Relaxed structures: Pnma YAlO3(001) on P3221 SiO2(10-10)

2 cells of YAlO3(001) on 3 of SiO2(10-10), with [100] along [0001]; the film is strained by +1.4% and −0.7% in the plane and −0.1% along its normal. The learned potential PET-MAD placed the film on the substrate, for up to three pairs of terminations. DFT then relaxed up to 6 Å on each side of the interface, with the rest of the substrate held and the rest of the film rigid, and the same atoms of each slab alone.

The interface (28 Al, 174 O, 45 Si and 28 Y atoms), relaxed in r2SCAN+rVV10:
275
Lattice="0 5.3827 0 -14.622 0 0 0 0 53.76" pbc="T T F"
O -10.149 4.505 7.22
O -5.275 4.505 7.22
O -0.401 4.505 7.22
Si -9.779 3.753 8.472
Si -4.905 3.753 8.472
Si -0.031 3.753 8.472
O -10.487 2.419 9.014
O -5.613 2.419 9.014
O -0.739 2.419 9.014
O -13.547 4.196 9.567
O -8.673 4.196 9.567
O -3.799 4.196 9.567
O -12.494 1.178 10.158
O -7.62 1.178 10.158
O -2.746 1.178 10.158
Si -11.027 1.794 10.403
Si -6.153 1.794 10.403
Si -1.279 1.794 10.403
Si -13.462 5.38 10.679
Si -8.588 5.38 10.679
Si -3.714 5.38 10.679
O -10.067 0.599 10.91
O -5.193 0.599 10.91
O -0.319 0.599 10.91
O -11.06 2.972 11.506
O -6.186 2.972 11.506
O -1.312 2.972 11.506
O -12.926 4.76 12.062
O -8.052 4.76 12.062
O -3.178 4.76 12.062
Si -12.003 3.579 12.666
Si -7.129 3.579 12.666
Si -2.255 3.579 12.666
O -12.946 2.396 13.23
O -8.072 2.396 13.23
O -3.198 2.396 13.23
O -11.078 4.193 13.831
O -6.204 4.193 13.831
O -1.33 4.193 13.831
O -10.093 1.19 14.399
O -5.219 1.19 14.399
O -0.345 1.19 14.399
Si -13.49 1.794 14.625
Si -8.616 1.794 14.625
Si -3.742 1.794 14.625
Si -11.053 0 14.925
Si -6.179 0 14.925
Si -1.305 0 14.925
O -12.53 0.604 15.151
O -7.656 0.604 15.151
O -2.782 0.604 15.151
O -13.515 2.984 15.719
O -8.641 2.984 15.719
O -3.767 2.984 15.719
O -10.51 4.779 16.317
O -5.636 4.779 16.317
O -0.762 4.779 16.317
Si -14.449 3.588 16.885
Si -9.575 3.588 16.885
Si -4.701 3.588 16.885
O -10.51 2.398 17.454
O -5.636 2.398 17.454
O -0.762 2.398 17.454
O -13.515 4.193 18.052
O -8.641 4.193 18.052
O -3.767 4.193 18.052
O -12.53 1.19 18.62
O -7.656 1.19 18.62
O -2.782 1.19 18.62
Si -11.053 1.794 18.846
Si -6.179 1.794 18.846
Si -1.305 1.794 18.846
Si -13.49 0 19.146
Si -8.616 0 19.146
Si -3.742 0 19.146
O -10.093 0.604 19.372
O -5.219 0.604 19.372
O -0.345 0.604 19.372
O -11.078 2.984 19.94
O -6.204 2.984 19.94
O -1.33 2.984 19.94
O -12.947 4.779 20.538
O -8.073 4.779 20.538
O -3.199 4.779 20.538
Si -12.012 3.588 21.106
Si -7.138 3.588 21.106
Si -2.264 3.588 21.106
O -12.947 2.398 21.675
O -8.073 2.398 21.675
O -3.199 2.398 21.675
O -11.078 4.193 22.273
O -6.204 4.193 22.273
O -1.33 4.193 22.273
O -10.093 1.19 22.841
O -5.219 1.19 22.841
O -0.345 1.19 22.841
Si -13.49 1.794 23.067
Si -8.616 1.794 23.067
Si -3.742 1.794 23.067
Si -1.306 0.02 23.331
Si -11.041 0 23.358
Si -6.151 5.364 23.396
O -12.523 0.604 23.582
O -7.625 0.62 23.611
O -2.792 0.576 23.562
O -8.802 2.925 24.173
O -3.751 2.92 24.225
O -13.525 2.919 24.263
O -10.507 4.776 24.742
O -0.569 4.957 24.668
O -5.558 4.716 24.763
Si -14.299 3.833 25.346
Si -4.654 3.535 25.426
Si -9.656 3.564 25.374
O -5.55 2.376 26.109
O -10.8 2.75 26.226
O -0.809 3.049 26.175
O -13.272 4.552 26.394
O -8.479 3.772 26.469
O -9.347 0.738 26.631
O -2.063 0.804 26.556
O -3.64 4.093 26.572
O -6.89 0.354 27.109
Si -1.15 1.937 27.248
Si -10.364 1.706 27.384
Si -8.342 5.087 27.38
Si -5.811 1.505 27.469
Si -3.068 5.303 27.467
Si -13.196 0.147 27.662
O -14.295 1.346 27.679
O -11.732 0.864 27.848
O -4.334 0.869 27.896
O -1.799 2.344 28.644
O -6.351 2.362 28.701
O -9.666 2.114 28.774
O -8.955 4.868 28.887
O -2.285 4.99 28.882
O -13.526 4.891 29.102
O -6.144 5.11 29.494
O -11.408 3.689 29.84
O -4.118 3.498 29.993
Al -9.568 3.43 30.094
Al -2.315 3.422 30.07
Al -5.956 3.461 30.141
Y -11.283 0.537 30.225
Y -7.678 1.014 30.182
Y -0.571 0.983 30.165
Y -4.235 0.409 30.295
Al -13.167 3.538 30.309
O -0.384 3.319 30.532
O -7.79 3.249 30.644
O -12.96 1.816 31.008
O -2.494 1.826 31.171
O -9.918 1.926 31.297
O -5.648 1.855 31.302
O -2.457 4.591 31.63
O -9.84 4.669 31.594
O -12.924 4.585 31.762
O -5.631 4.525 31.896
O -0.404 0.675 32.336
O -7.746 0.657 32.399
Y -4.072 3.152 32.605
Y -11.309 3.218 32.698
Al -13.222 0.783 32.768
Al -9.555 0.798 32.77
Al -5.918 0.769 32.823
Al -2.247 0.775 32.755
Y -7.696 3.757 32.807
Y -0.449 3.772 32.806
O -11.413 0.924 33.151
O -4.056 0.897 33.166
O -13.524 2.384 33.763
O -9.264 2.381 33.819
O -1.919 2.36 33.802
O -6.233 2.355 33.853
O -1.916 5.049 34.263
O -13.545 5.073 34.296
O -9.291 5.055 34.268
O -6.232 5.087 34.355
O -11.393 3.601 34.902
O -4.082 3.601 34.902
Y -7.741 1.084 35.272
Y -0.43 1.084 35.272
Al -13.224 3.476 35.336
Al -9.568 3.475 35.335
Al -5.913 3.476 35.336
Al -2.257 3.475 35.335
Y -11.395 0.483 35.401
Y -4.084 0.483 35.401
O -7.743 3.35 35.771
O -0.432 3.35 35.771
O -12.899 1.894 36.397
O -9.892 1.888 36.393
O -5.588 1.894 36.397
O -2.581 1.888 36.393
O -12.9 4.585 36.857
O -9.891 4.579 36.861
O -5.589 4.585 36.857
O -2.58 4.579 36.861
O -7.743 0.661 37.483
O -0.432 0.661 37.483
Al -13.224 0.785 37.918
Al -9.568 0.784 37.919
Al -5.913 0.785 37.918
Al -2.257 0.784 37.919
Y -11.394 3.175 37.853
Y -4.083 3.175 37.853
Y -7.74 3.776 37.981
Y -0.429 3.776 37.981
O -11.393 0.908 38.352
O -4.082 0.908 38.352
O -13.546 2.365 38.977
O -9.245 2.372 38.973
O -6.236 2.365 38.977
O -1.934 2.372 38.973
O -13.548 5.057 39.438
O -9.245 5.062 39.441
O -6.237 5.057 39.438
O -1.934 5.062 39.441
O -11.393 3.601 40.064
O -4.082 3.601 40.064
Y -7.741 1.084 40.434
Y -0.43 1.084 40.434
Al -13.224 3.476 40.498
Al -9.568 3.475 40.497
Al -5.913 3.476 40.498
Al -2.257 3.475 40.497
Y -11.395 0.483 40.563
Y -4.084 0.483 40.563
O -7.743 3.35 40.933
O -0.432 3.35 40.933
O -12.891 1.883 41.532
O -9.9 1.882 41.53
O -5.58 1.883 41.532
O -2.589 1.882 41.53
O -12.89 4.591 42.014
O -9.903 4.589 42.017
O -5.579 4.591 42.014
O -2.592 4.589 42.017
O -7.741 0.642 42.655
O -0.43 0.642 42.655
Y -11.397 3.192 43.011
Y -4.086 3.192 43.011
Al -13.222 0.776 43.08
Al -9.57 0.776 43.082
Al -5.911 0.776 43.08
Al -2.259 0.776 43.082
Y -7.741 3.795 43.177
Y -0.43 3.795 43.177
O -11.396 0.933 43.511
O -4.085 0.933 43.511
O -13.499 2.384 44.033
O -9.295 2.386 44.031
O -6.188 2.384 44.033
O -1.984 2.386 44.031
O -13.499 5.024 44.636
O -9.294 5.023 44.639
O -6.188 5.024 44.636
O -1.983 5.023 44.639
O -11.397 3.702 45.528
O -4.086 3.702 45.528
Al -13.259 3.31 45.593
Al -9.533 3.309 45.593
Al -5.948 3.31 45.593
Al -2.222 3.309 45.593
Y -11.396 0.647 45.719
Y -4.085 0.647 45.719
Y -7.74 1.043 45.73
Y -0.429 1.043 45.73
O -7.741 3.436 45.997
O -0.43 3.436 45.997
O -13.086 1.739 46.541
O -9.704 1.738 46.544
O -5.775 1.739 46.541
O -2.393 1.738 46.544

The strained slab of Pnma YAlO3(001) alone (28 Al, 84 O and 28 Y atoms), relaxed in r2SCAN+rVV10:
140
Lattice="0 5.3827 0 -14.622 0 0 0 0 30.72" pbc="T T F"
O -13.365 5.215 6.735
O -9.431 5.215 6.735
O -6.054 5.215 6.735
O -2.12 5.215 6.735
O -11.398 3.524 7.27
O -4.087 3.524 7.27
Y -11.398 0.542 7.524
Y -4.087 0.542 7.525
Y -7.742 0.932 7.55
Y -0.431 0.932 7.549
Al -13.189 3.655 7.688
Al -9.606 3.655 7.688
Al -5.878 3.655 7.688
Al -2.296 3.655 7.688
O -7.742 3.266 7.759
O -0.431 3.266 7.759
O -12.949 1.936 8.629
O -9.847 1.936 8.629
O -5.638 1.936 8.629
O -2.536 1.936 8.629
O -12.951 4.575 9.244
O -9.844 4.575 9.245
O -5.64 4.575 9.244
O -2.533 4.575 9.244
O -7.742 0.648 9.758
O -0.431 0.648 9.757
Y -11.398 3.162 10.109
Y -4.087 3.162 10.109
Al -13.228 0.8 10.194
Al -9.568 0.8 10.194
Al -5.917 0.8 10.194
Al -2.257 0.8 10.194
Y -7.742 3.772 10.269
Y -0.431 3.771 10.269
O -11.398 0.931 10.613
O -4.087 0.932 10.613
O -13.555 2.372 11.252
O -9.24 2.372 11.25
O -6.244 2.372 11.252
O -1.929 2.372 11.25
O -13.559 5.075 11.737
O -9.238 5.076 11.737
O -6.248 5.075 11.737
O -1.927 5.076 11.737
O -11.396 3.609 12.345
O -4.085 3.609 12.345
Y -7.744 1.092 12.715
Y -0.433 1.092 12.715
Y -11.398 0.491 12.844
Y -4.087 0.491 12.844
Al -13.226 3.484 12.779
Al -9.57 3.484 12.778
Al -5.915 3.484 12.779
Al -2.259 3.484 12.778
O -7.745 3.358 13.214
O -0.434 3.358 13.214
O -12.902 1.902 13.839
O -9.895 1.897 13.836
O -5.591 1.902 13.839
O -2.584 1.897 13.836
O -12.903 4.594 14.3
O -9.894 4.587 14.304
O -5.592 4.594 14.3
O -2.583 4.587 14.304
O -7.745 0.67 14.926
O -0.434 0.67 14.926
Y -11.396 3.183 15.296
Y -4.085 3.183 15.296
Al -13.226 0.793 15.361
Al -9.571 0.792 15.361
Al -5.915 0.793 15.361
Al -2.26 0.792 15.361
Y -7.743 3.785 15.423
Y -0.432 3.785 15.423
O -11.395 0.916 15.795
O -4.084 0.916 15.795
O -13.549 2.373 16.42
O -9.248 2.38 16.416
O -6.238 2.373 16.42
O -1.937 2.38 16.416
O -13.55 5.065 16.881
O -9.247 5.071 16.884
O -6.239 5.065 16.881
O -1.936 5.071 16.884
O -11.396 3.609 17.507
O -4.085 3.609 17.507
Y -7.744 1.092 17.877
Y -0.433 1.092 17.877
Al -13.226 3.484 17.941
Al -9.57 3.484 17.94
Al -5.915 3.484 17.941
Al -2.259 3.484 17.94
Y -11.398 0.491 18.006
Y -4.087 0.491 18.006
O -7.745 3.358 18.375
O -0.434 3.358 18.375
O -12.894 1.892 18.975
O -9.902 1.89 18.973
O -5.583 1.892 18.975
O -2.591 1.89 18.973
O -12.893 4.599 19.457
O -9.905 4.598 19.46
O -5.582 4.599 19.457
O -2.594 4.598 19.46
O -7.743 0.65 20.098
O -0.432 0.65 20.098
Al -13.224 0.785 20.523
Al -9.573 0.785 20.525
Al -5.913 0.785 20.523
Al -2.262 0.785 20.525
Y -11.399 3.2 20.454
Y -4.088 3.2 20.454
Y -7.744 3.803 20.62
Y -0.433 3.803 20.62
O -11.399 0.942 20.954
O -4.088 0.942 20.954
O -13.501 2.392 21.476
O -9.297 2.394 21.474
O -6.19 2.392 21.476
O -1.986 2.394 21.474
O -13.501 5.033 22.079
O -9.296 5.032 22.082
O -6.19 5.033 22.079
O -1.985 5.032 22.082
Al -13.261 3.318 23.035
Al -9.535 3.318 23.036
Al -5.95 3.318 23.035
Al -2.224 3.318 23.036
O -11.399 3.711 22.971
O -4.088 3.711 22.971
Y -11.398 0.656 23.162
Y -4.087 0.656 23.162
Y -7.742 1.051 23.173
Y -0.431 1.051 23.173
O -7.743 3.444 23.44
O -0.432 3.444 23.44
O -13.088 1.747 23.984
O -9.706 1.746 23.987
O -5.777 1.747 23.984
O -2.395 1.746 23.987

The interface (28 Al, 174 O, 45 Si and 28 Y atoms), relaxed in r2SCAN+rVV10:
275
Lattice="0 5.3827 0 -14.622 0 0 0 0 53.76" pbc="T T F"
O -10.149 4.505 7.122
O -5.275 4.505 7.122
O -0.401 4.505 7.122
Si -9.779 3.753 8.373
Si -4.905 3.753 8.373
Si -0.031 3.753 8.373
O -10.487 2.419 8.915
O -5.613 2.419 8.915
O -0.739 2.419 8.915
O -13.547 4.196 9.469
O -8.673 4.196 9.469
O -3.799 4.196 9.469
O -12.494 1.178 10.059
O -7.62 1.178 10.059
O -2.746 1.178 10.059
Si -11.027 1.794 10.305
Si -6.153 1.794 10.305
Si -1.279 1.794 10.305
Si -13.462 5.38 10.581
Si -8.588 5.38 10.581
Si -3.714 5.38 10.581
O -10.067 0.599 10.812
O -5.193 0.599 10.812
O -0.319 0.599 10.812
O -11.06 2.972 11.408
O -6.186 2.972 11.408
O -1.312 2.972 11.408
O -12.926 4.76 11.964
O -8.052 4.76 11.964
O -3.178 4.76 11.964
Si -12.003 3.579 12.568
Si -7.129 3.579 12.568
Si -2.255 3.579 12.568
O -12.946 2.396 13.132
O -8.072 2.396 13.132
O -3.198 2.396 13.132
O -11.078 4.193 13.733
O -6.204 4.193 13.733
O -1.33 4.193 13.733
O -10.093 1.19 14.301
O -5.219 1.19 14.301
O -0.345 1.19 14.301
Si -13.49 1.794 14.527
Si -8.616 1.794 14.527
Si -3.742 1.794 14.527
Si -11.053 0 14.827
Si -6.179 0 14.827
Si -1.305 0 14.827
O -12.53 0.604 15.053
O -7.656 0.604 15.053
O -2.782 0.604 15.053
O -13.515 2.984 15.621
O -8.641 2.984 15.621
O -3.767 2.984 15.621
O -10.51 4.779 16.219
O -5.636 4.779 16.219
O -0.762 4.779 16.219
Si -14.449 3.588 16.787
Si -9.575 3.588 16.787
Si -4.701 3.588 16.787
O -10.51 2.398 17.356
O -5.636 2.398 17.356
O -0.762 2.398 17.356
O -13.515 4.193 17.954
O -8.641 4.193 17.954
O -3.767 4.193 17.954
O -12.53 1.19 18.522
O -7.656 1.19 18.522
O -2.782 1.19 18.522
Si -11.053 1.794 18.748
Si -6.179 1.794 18.748
Si -1.305 1.794 18.748
Si -13.49 0 19.048
Si -8.616 0 19.048
Si -3.742 0 19.048
O -10.093 0.604 19.274
O -5.219 0.604 19.274
O -0.345 0.604 19.274
O -11.078 2.984 19.842
O -6.204 2.984 19.842
O -1.33 2.984 19.842
O -12.947 4.779 20.44
O -8.073 4.779 20.44
O -3.199 4.779 20.44
Si -12.012 3.588 21.008
Si -7.138 3.588 21.008
Si -2.264 3.588 21.008
O -12.947 2.398 21.577
O -8.073 2.398 21.577
O -3.199 2.398 21.577
O -11.078 4.193 22.175
O -6.204 4.193 22.175
O -1.33 4.193 22.175
O -10.093 1.19 22.743
O -5.219 1.19 22.743
O -0.345 1.19 22.743
Si -13.49 1.794 22.969
Si -8.616 1.794 22.969
Si -3.742 1.794 22.969
Si -11.046 0.018 23.231
Si -6.152 5.368 23.295
Si -1.297 5.381 23.259
O -12.534 0.586 23.47
O -7.633 0.609 23.5
O -2.772 0.601 23.485
O -8.708 2.917 24.121
O -3.856 2.921 24.094
O -13.519 2.883 24.196
O -0.662 4.775 24.596
O -10.341 4.922 24.564
O -5.585 4.754 24.693
Si -9.523 3.733 25.235
Si -4.751 3.493 25.312
Si -14.312 3.738 25.325
O -5.824 2.462 25.975
O -10.781 3.058 26.01
O -0.595 2.815 26.296
O -13.294 4.585 26.291
O -3.594 3.796 26.42
O -8.433 4.097 26.395
O -2.04 0.608 26.485
O -9.558 0.95 26.533
O -4.483 0.634 27.171
Si -10.579 1.997 27.177
Si -1.229 1.735 27.303
Si -3.167 5.101 27.262
Si -5.77 1.576 27.355
Si -8.601 5.367 27.381
O -12.044 1.344 27.457
Si -13.134 0.148 27.575
O -7.203 0.781 27.608
O -14.534 0.923 27.944
O -2.096 2.18 28.578
O -9.995 2.432 28.597
O -5.45 2.407 28.666
O -2.596 4.867 28.778
O -9.326 5.106 28.837
O -12.683 4.86 28.97
O -5.527 5.132 29.394
O -0.228 3.665 29.746
O -7.573 3.538 29.925
Y -3.98 1.051 29.999
Al -2.082 3.433 29.968
Al -9.368 3.469 30.02
Y -11.079 0.991 30.114
Al -5.727 3.501 30.082
Y -7.408 0.458 30.194
Y -0.342 0.508 30.202
Al -13.093 3.547 30.218
O -3.87 3.276 30.525
O -11.268 3.38 30.511
O -13.282 1.827 30.922
O -9.169 1.857 31.094
O -6.019 1.897 31.227
O -1.748 1.923 31.162
O -1.812 4.656 31.515
O -9.206 4.632 31.566
O -13.371 4.621 31.658
O -6.034 4.555 31.796
O -11.251 0.705 32.278
O -3.912 0.675 32.258
Y -7.589 3.182 32.52
Y -0.358 3.233 32.603
Al -13.055 0.814 32.681
Al -9.402 0.803 32.677
Al -5.73 0.801 32.723
Al -2.12 0.815 32.66
Y -11.209 3.806 32.745
Y -3.957 3.78 32.689
O -0.25 0.95 33.038
O -7.598 0.928 33.085
O -12.764 2.412 33.677
O -9.736 2.39 33.721
O -2.391 2.405 33.715
O -5.412 2.381 33.761
O -12.743 5.102 34.207
O -9.738 5.08 34.187
O -2.371 5.085 34.172
O -5.419 5.115 34.256
O -7.571 3.63 34.81
O -0.26 3.63 34.81
Y -11.23 1.113 35.18
Y -3.919 1.113 35.18
Al -13.056 3.504 35.244
Al -9.401 3.504 35.245
Al -5.745 3.504 35.244
Al -2.09 3.504 35.245
Y -7.572 0.512 35.31
Y -0.262 0.512 35.31
O -11.231 3.378 35.679
O -3.92 3.378 35.679
O -13.38 1.917 36.301
O -9.077 1.922 36.305
O -6.069 1.917 36.301
O -1.766 1.922 36.305
O -13.38 4.607 36.769
O -9.078 4.614 36.766
O -6.069 4.607 36.769
O -1.767 4.614 36.766
O -11.231 0.69 37.391
O -3.92 0.69 37.391
Al -13.057 0.812 37.827
Al -9.401 0.813 37.827
Al -5.746 0.812 37.827
Al -2.09 0.813 37.827
Y -7.571 3.203 37.761
Y -0.26 3.203 37.761
Y -11.228 3.805 37.889
Y -3.917 3.805 37.889
O -7.57 0.937 38.26
O -0.259 0.937 38.26
O -12.734 2.401 38.882
O -9.724 2.394 38.886
O -5.423 2.401 38.882
O -2.413 2.394 38.886
O -12.733 5.091 39.35
O -9.725 5.085 39.347
O -5.422 5.091 39.35
O -2.414 5.085 39.347
O -7.571 3.63 39.972
O -0.26 3.63 39.972
Y -11.23 1.113 40.342
Y -3.919 1.113 40.342
Al -13.056 3.504 40.406
Al -9.401 3.504 40.407
Al -5.745 3.504 40.406
Al -2.09 3.504 40.407
Y -7.572 0.512 40.472
Y -0.262 0.512 40.472
O -11.231 3.378 40.841
O -3.92 3.378 40.841
O -13.395 1.912 41.445
O -6.084 1.912 41.445
O -9.08 1.952 41.503
O -1.769 1.952 41.503
O -9.046 4.632 41.869
O -1.735 4.632 41.869
O -13.372 4.592 41.968
O -6.061 4.592 41.968
O -11.253 0.704 42.533
O -3.942 0.704 42.533
Al -13.048 0.813 42.98
Al -9.408 0.81 42.977
Al -5.737 0.813 42.98
Al -2.097 0.81 42.977
Y -7.596 3.227 42.995
Y -0.285 3.227 42.995
Y -11.219 3.749 43.054
Y -3.908 3.749 43.054
O -7.553 0.91 43.425
O -0.242 0.91 43.425
O -12.796 2.414 43.98
O -5.485 2.414 43.98
O -9.632 2.304 44.196
O -2.321 2.304 44.196
O -9.804 4.985 44.266
O -2.493 4.985 44.266
O -12.74 5.04 44.694
O -5.429 5.04 44.694
O -7.582 3.65 45.452
O -0.271 3.65 45.452
Y -7.428 0.693 45.65
Y -0.117 0.693 45.65
Al -12.95 3.318 45.566
Al -5.638 3.318 45.566
Al -9.451 3.905 45.628
Al -2.14 3.905 45.628
Y -11.099 1.05 45.695
Y -3.788 1.05 45.695
O -11.121 3.354 46.036
O -3.81 3.354 46.036
O -13.135 1.793 46.538
O -5.824 1.793 46.538
O -9.304 0.084 46.646
O -1.993 0.084 46.646

The strained slab of Pnma YAlO3(001) alone (28 Al, 84 O and 28 Y atoms), relaxed in r2SCAN+rVV10:
140
Lattice="0 5.3827 0 -14.622 0 0 0 0 30.72" pbc="T T F"
O -12.926 5.242 6.638
O -9.549 5.243 6.638
O -5.615 5.242 6.638
O -2.238 5.243 6.638
O -7.582 3.551 7.173
O -0.271 3.551 7.173
Y -7.582 0.569 7.428
Y -0.271 0.569 7.428
Y -11.238 0.96 7.453
Y -3.927 0.96 7.453
Al -13.102 3.683 7.591
Al -9.374 3.683 7.591
Al -5.791 3.683 7.591
Al -2.062 3.683 7.591
O -11.238 3.293 7.661
O -3.927 3.293 7.662
O -13.342 1.964 8.532
O -9.134 1.964 8.532
O -6.031 1.964 8.532
O -1.822 1.964 8.532
O -13.34 4.602 9.147
O -9.135 4.602 9.147
O -6.029 4.602 9.147
O -1.824 4.602 9.147
O -11.238 0.675 9.66
O -3.927 0.675 9.66
Y -7.582 3.189 10.012
Y -0.271 3.189 10.012
Al -13.063 0.828 10.097
Al -9.412 0.828 10.097
Al -5.752 0.828 10.097
Al -2.101 0.828 10.097
Y -11.237 3.799 10.172
Y -3.926 3.798 10.172
O -7.582 0.959 10.515
O -0.271 0.959 10.515
O -12.736 2.399 11.153
O -9.74 2.399 11.155
O -5.425 2.399 11.153
O -2.429 2.399 11.155
O -12.733 5.103 11.64
O -9.743 5.102 11.639
O -5.422 5.103 11.64
O -2.432 5.102 11.639
O -7.58 3.637 12.248
O -0.269 3.637 12.248
Y -11.239 1.12 12.618
Y -3.928 1.12 12.618
Y -7.582 0.519 12.747
Y -0.271 0.519 12.747
Al -13.065 3.511 12.681
Al -9.411 3.511 12.682
Al -5.754 3.511 12.681
Al -2.1 3.511 12.682
O -11.24 3.385 13.116
O -3.929 3.385 13.116
O -13.39 1.924 13.739
O -9.086 1.93 13.743
O -6.079 1.924 13.739
O -1.775 1.93 13.743
O -13.389 4.614 14.207
O -9.087 4.621 14.203
O -6.078 4.614 14.207
O -1.776 4.621 14.203
O -11.24 0.697 14.829
O -3.929 0.697 14.829
Y -7.581 3.21 15.199
Y -0.27 3.21 15.199
Al -13.066 0.819 15.264
Al -9.411 0.82 15.264
Al -5.755 0.819 15.264
Al -2.1 0.82 15.264
Y -11.238 3.812 15.326
Y -3.927 3.812 15.326
O -7.58 0.944 15.698
O -0.269 0.944 15.698
O -12.743 2.408 16.319
O -9.733 2.401 16.323
O -5.432 2.408 16.319
O -2.422 2.401 16.323
O -12.742 5.098 16.787
O -9.735 5.092 16.784
O -5.431 5.098 16.787
O -2.424 5.092 16.784
O -7.58 3.637 17.41
O -0.269 3.637 17.41
Y -11.239 1.12 17.78
Y -3.928 1.12 17.78
Al -13.065 3.511 17.843
Al -9.411 3.511 17.844
Al -5.754 3.511 17.843
Al -2.1 3.511 17.844
Y -7.582 0.519 17.909
Y -0.271 0.519 17.909
O -11.24 3.385 18.278
O -3.929 3.385 18.278
O -13.404 1.919 18.883
O -6.093 1.919 18.883
O -9.089 1.959 18.941
O -1.778 1.959 18.941
O -9.056 4.639 19.307
O -1.745 4.639 19.307
O -13.381 4.599 19.406
O -6.07 4.599 19.406
O -11.263 0.711 19.97
O -3.952 0.711 19.97
Al -13.057 0.821 20.417
Al -9.417 0.817 20.415
Al -5.746 0.821 20.417
Al -2.106 0.817 20.415
Y -7.605 3.234 20.433
Y -0.294 3.234 20.433
Y -11.229 3.757 20.492
Y -3.918 3.757 20.492
O -7.563 0.918 20.863
O -0.252 0.918 20.863
O -12.805 2.421 21.418
O -5.494 2.421 21.418
O -9.642 2.312 21.634
O -2.331 2.312 21.634
O -9.813 4.992 21.704
O -2.503 4.992 21.704
O -12.75 5.047 22.131
O -5.439 5.047 22.131
O -7.591 3.657 22.889
O -0.28 3.657 22.889
Al -12.959 3.325 23.004
Al -5.648 3.325 23.004
Y -7.437 0.7 23.087
Y -0.126 0.7 23.087
Y -11.108 1.057 23.132
Y -3.797 1.057 23.132
Al -9.46 3.912 23.065
Al -2.149 3.912 23.065
O -11.13 3.361 23.474
O -3.819 3.361 23.474
O -13.145 1.8 23.975
O -5.834 1.8 23.975
O -9.314 0.091 24.084
O -2.002 0.091 24.084
